Relaxed structures from a DFT study of the gas-phase silylation SiF4 + Si2H6 → SiH3SiF3 + SiH3F

They can include metastable forms and fragments. Learned potentials proposed many of the starting structures.

A free molecule (3 F, 3 H and 2 Si atoms, singlet), relaxed in ωB97X-D3(BJ):
8
pbc="F F F"
F -0.169 0.558 2.178
Si 0.664 0.198 0.876
F 1.652 1.411 0.607
F 1.561 -1.062 1.232
Si -0.715 -0.213 -0.944
H 0.131 -0.532 -2.12
H -1.598 -1.36 -0.621
H -1.526 1.001 -1.209
